Relaxed structures: P4/nmm PrOCl(001) on Fd-3m Ge(100)

5 cells of PrOCl(001) on 5 of Ge(100), with [1-20] along [01-3]; the film is strained by −1.7% and −1.7% in the plane and +2.0% along its normal. The learned potential PET-MAD placed the film on the substrate, for up to three pairs of terminations. DFT then relaxed up to 6 Å on each side of the interface, with the rest of the substrate held and the rest of the film rigid, and the same atoms of each slab alone.

The interface (30 Cl, 80 Ge, 10 H, 30 O and 30 Pr atoms), relaxed in r2SCAN+rVV10:
180
Lattice="4.0008 8.0016 0 -8.0016 4.0008 0 0 0 57.6" pbc="T T F"
H -2.807 2.016 6.945
H -6.807 6.016 6.945
H -2.807 6.016 6.945
H 1.194 6.016 6.945
H -2.807 10.017 6.945
H -1.188 2.007 6.95
H -5.189 6.008 6.95
H -1.188 6.008 6.95
H 2.812 6.008 6.95
H -1.188 10.009 6.95
Ge -3.996 2.009 7.89
Ge 0.005 2.009 7.89
Ge -3.996 6.01 7.89
Ge 0.005 6.01 7.89
Ge -3.996 10.011 7.89
Ge 0.003 0.008 9.267
Ge -3.997 4.009 9.267
Ge 0.003 4.009 9.267
Ge -3.997 8.01 9.267
Ge 0.003 8.01 9.267
Ge -5.998 4.005 10.676
Ge -1.997 4.005 10.676
Ge 2.004 4.005 10.676
Ge -1.997 8.006 10.676
Ge 2.004 8.006 10.676
Ge -1.999 2.005 12.097
Ge -6 6.005 12.097
Ge -1.999 6.005 12.097
Ge 2.001 6.005 12.097
Ge -2 10.006 12.097
Ge -4.001 2 13.514
Ge 0 2 13.514
Ge -4.001 6.001 13.514
Ge 0 6.001 13.514
Ge -4.001 10.002 13.514
Ge 0 0 14.928
Ge -4.001 4.001 14.928
Ge 0 4.001 14.928
Ge -4.001 8.002 14.928
Ge 0 8.002 14.928
Ge -6.001 4.001 16.343
Ge -2 4.001 16.343
Ge 2 4.001 16.343
Ge -2 8.002 16.343
Ge 2 8.002 16.343
Ge -2 2 17.757
Ge -6.001 6.001 17.757
Ge -2 6.001 17.757
Ge 2 6.001 17.757
Ge -2 10.002 17.757
Ge -4.001 2 19.172
Ge 0 2 19.172
Ge -4.001 6.001 19.172
Ge 0 6.001 19.172
Ge -4.001 10.002 19.172
Ge 0 0 20.586
Ge -4.001 4.001 20.586
Ge 0 4.001 20.586
Ge -4.001 8.002 20.586
Ge 0 8.002 20.586
Ge -6.001 4.001 22.001
Ge -2 4.001 22.001
Ge 2 4.001 22.001
Ge -2 8.002 22.001
Ge 2 8.002 22.001
Ge -2 2 23.415
Ge -6.001 6.001 23.415
Ge -2 6.001 23.415
Ge 2 6.001 23.415
Ge -2 10.002 23.415
Ge -0.005 5.897 24.811
Ge -4.002 6.035 24.836
Ge 0.001 9.971 24.825
Ge -3.993 10.107 24.823
Ge -0.001 1.977 24.878
Ge -4.059 3.992 26.229
Ge -0.017 7.887 26.167
Ge -4.034 8.114 26.172
Ge 0.021 3.956 26.338
Ge -7.94 4.032 26.386
Ge -2.01 8.108 27.567
Ge 1.956 7.866 27.685
Ge -5.925 8.026 27.718
Ge -2.037 3.971 27.761
Ge -5.909 4.029 27.857
Ge -3.074 1.899 28.61
Ge -2.94 6.086 28.61
Ge 1.369 5.937 29.132
Ge -5.383 6.131 29.22
Ge -1.546 9.904 29.203
Cl -2.106 6.367 31.139
Cl -4.589 9.74 31.097
Cl 0.122 3.212 31.266
Cl 1.259 8.96 31.253
Cl -5.213 4.013 31.5
Pr 0.705 6.021 32.597
Pr -4.926 6.816 32.598
Pr -1.681 9.277 32.599
Pr -0.093 0.465 32.687
Pr -2.485 3.635 32.715
O 1.9 4.44 33.834
O -0.494 7.643 33.802
O -3.302 8.052 33.788
O -1.292 2.034 33.947
O -4.09 2.419 33.923
O -0.889 4.863 33.892
O -3.69 5.268 33.902
O -6.5 5.657 33.903
O 2.299 7.233 33.855
O -2.904 10.835 33.876
Pr 0.314 3.26 35.129
Pr -5.293 4.043 35.111
Pr -2.097 6.477 35.083
Pr 1.095 8.815 35.12
Pr -4.498 9.627 35.075
Cl -0.095 0.443 36.455
Cl -2.496 3.644 36.455
Cl 0.705 6.044 36.455
Cl -4.896 6.844 36.455
Cl -1.696 9.245 36.455
Cl 0.304 3.242 38.233
Cl -5.297 4.043 38.233
Cl -2.096 6.443 38.233
Cl 1.105 8.844 38.233
Cl -4.497 9.644 38.233
Pr -0.097 0.442 39.583
Pr -2.497 3.643 39.583
Pr 0.703 6.043 39.583
Pr -4.898 6.844 39.583
Pr -1.697 9.244 39.583
O -1.296 2.043 40.815
O -4.1 2.444 40.813
O 1.905 4.444 40.815
O -0.899 4.844 40.813
O -3.696 5.244 40.815
O -6.5 5.644 40.813
O 2.302 7.245 40.813
O -0.496 7.644 40.815
O -3.299 8.045 40.813
O -2.896 10.845 40.815
Pr 0.304 3.245 42.046
Pr -5.297 4.045 42.046
Pr -2.097 6.446 42.046
Pr 1.104 8.846 42.046
Pr -4.497 9.647 42.046
Cl -0.095 0.443 43.396
Cl -2.496 3.644 43.396
Cl 0.705 6.044 43.396
Cl -4.896 6.844 43.396
Cl -1.696 9.245 43.396
Cl 0.304 3.242 45.175
Cl -5.297 4.043 45.175
Cl -2.096 6.443 45.175
Cl 1.105 8.844 45.175
Cl -4.497 9.644 45.175
Pr -0.096 0.444 46.565
Pr -2.497 3.645 46.565
Pr 0.704 6.045 46.565
Pr -4.897 6.845 46.565
Pr -1.696 9.246 46.565
O -1.293 2.043 47.819
O -4.095 2.443 47.817
O 1.908 4.443 47.819
O -0.894 4.844 47.817
O -3.693 5.243 47.819
O -6.495 5.644 47.817
O 2.306 7.244 47.817
O -0.493 7.644 47.819
O -3.295 8.045 47.817
O -2.893 10.844 47.819
Pr 0.305 3.243 49.075
Pr -5.296 4.044 49.075
Pr -2.095 6.444 49.075
Pr 1.106 8.845 49.075
Pr -4.496 9.645 49.075
Cl -0.094 0.441 50.522
Cl -2.494 3.642 50.522
Cl 0.706 6.042 50.522
Cl -4.895 6.843 50.522
Cl -1.694 9.243 50.522

The strained slab of P4/nmm PrOCl(001) alone (30 Cl, 30 O and 30 Pr atoms), relaxed in r2SCAN+rVV10:
90
Lattice="4.0008 8.0016 0 -8.0016 4.0008 0 0 0 33.6" pbc="T T F"
Cl 0.319 3.226 7.192
Cl -5.282 4.026 7.192
Cl -2.082 6.426 7.192
Cl 1.119 8.827 7.192
Cl -4.482 9.627 7.192
Pr -0.081 0.426 8.624
Pr -2.482 3.627 8.624
Pr 0.719 6.027 8.624
Pr -4.882 6.827 8.624
Pr -1.681 9.228 8.624
O -1.281 2.026 9.856
O -4.082 2.426 9.856
O 1.919 4.426 9.856
O -0.881 4.827 9.856
O -3.682 5.227 9.856
O -6.482 5.627 9.856
O 2.319 7.227 9.856
O -0.481 7.627 9.856
O -3.282 8.027 9.856
O -2.882 10.828 9.856
Pr 0.319 3.226 11.088
Pr -5.282 4.026 11.088
Pr -2.082 6.427 11.088
Pr 1.119 8.827 11.088
Pr -4.482 9.628 11.088
Cl -0.081 0.425 12.441
Cl -2.482 3.626 12.441
Cl 0.719 6.027 12.441
Cl -4.882 6.827 12.441
Cl -1.682 9.227 12.441
Cl 0.318 3.225 14.22
Cl -5.283 4.025 14.22
Cl -2.082 6.426 14.22
Cl 1.119 8.826 14.22
Cl -4.483 9.626 14.22
Pr -0.083 0.425 15.569
Pr -2.483 3.626 15.569
Pr 0.717 6.026 15.569
Pr -4.884 6.826 15.569
Pr -1.683 9.227 15.569
O -1.282 2.026 16.801
O -4.086 2.426 16.799
O 1.919 4.426 16.801
O -0.885 4.827 16.799
O -3.683 5.226 16.801
O -6.486 5.627 16.799
O 2.316 7.227 16.799
O -0.482 7.627 16.801
O -3.285 8.027 16.799
O -2.882 10.827 16.801
Pr 0.318 3.228 18.032
Pr -5.283 4.028 18.032
Pr -2.083 6.428 18.032
Pr 1.118 8.829 18.032
Pr -4.483 9.629 18.032
Cl -0.081 0.425 19.383
Cl -2.482 3.626 19.383
Cl 0.719 6.027 19.383
Cl -4.882 6.827 19.383
Cl -1.682 9.227 19.383
Cl 0.318 3.225 21.161
Cl -5.283 4.025 21.161
Cl -2.082 6.426 21.161
Cl 1.119 8.826 21.161
Cl -4.483 9.626 21.161
Pr -0.082 0.426 22.551
Pr -2.483 3.627 22.551
Pr 0.718 6.028 22.551
Pr -4.883 6.828 22.551
Pr -1.682 9.228 22.551
O -1.279 2.025 23.805
O -4.081 2.426 23.803
O 1.922 4.426 23.805
O -0.88 4.826 23.803
O -3.679 5.226 23.805
O -6.481 5.627 23.803
O 2.32 7.227 23.803
O -0.479 7.626 23.805
O -3.281 8.027 23.803
O -2.879 10.827 23.805
Pr 0.319 3.226 25.062
Pr -5.282 4.026 25.062
Pr -2.081 6.427 25.062
Pr 1.12 8.827 25.062
Pr -4.482 9.627 25.062
Cl -0.08 0.424 26.509
Cl -2.48 3.624 26.509
Cl 0.72 6.025 26.509
Cl -4.881 6.825 26.509
Cl -1.68 9.226 26.509
